Relaxed structures from a DFT study of gaseous YH3; name: yttrium trihydride

They can include metastable forms and fragments. An ion may have rearranged or come apart. Learned potentials proposed many of the starting structures.

The neutral form of YH3 (3 H and 1 Y atoms, singlet), relaxed in ωB97X-D3(BJ):
4
pbc="F F F"
Y -0.004 -0.018 0.017
H -1.292 -0.85 -1.256
H 1.924 -0.515 -0.051
H -0.627 1.383 1.29

The cation of YH3 (3 H and 1 Y atoms, charge +1, doublet), relaxed in ωB97X-D3(BJ):
4
pbc="F F F"
Y 0.411 -0.058 1.043
H -0.173 -0.948 -1.002
H 0.435 -0.507 -1.216
H -0.674 1.512 1.176

The anion of YH3 (3 H and 1 Y atoms, charge -1, doublet), relaxed in ωB97X-D3(BJ):
4
pbc="F F F"
Y -0.095 -0.386 0.357
H -1.219 -0.689 -1.329
H 1.887 -0.371 -0.171
H -0.573 1.446 1.143
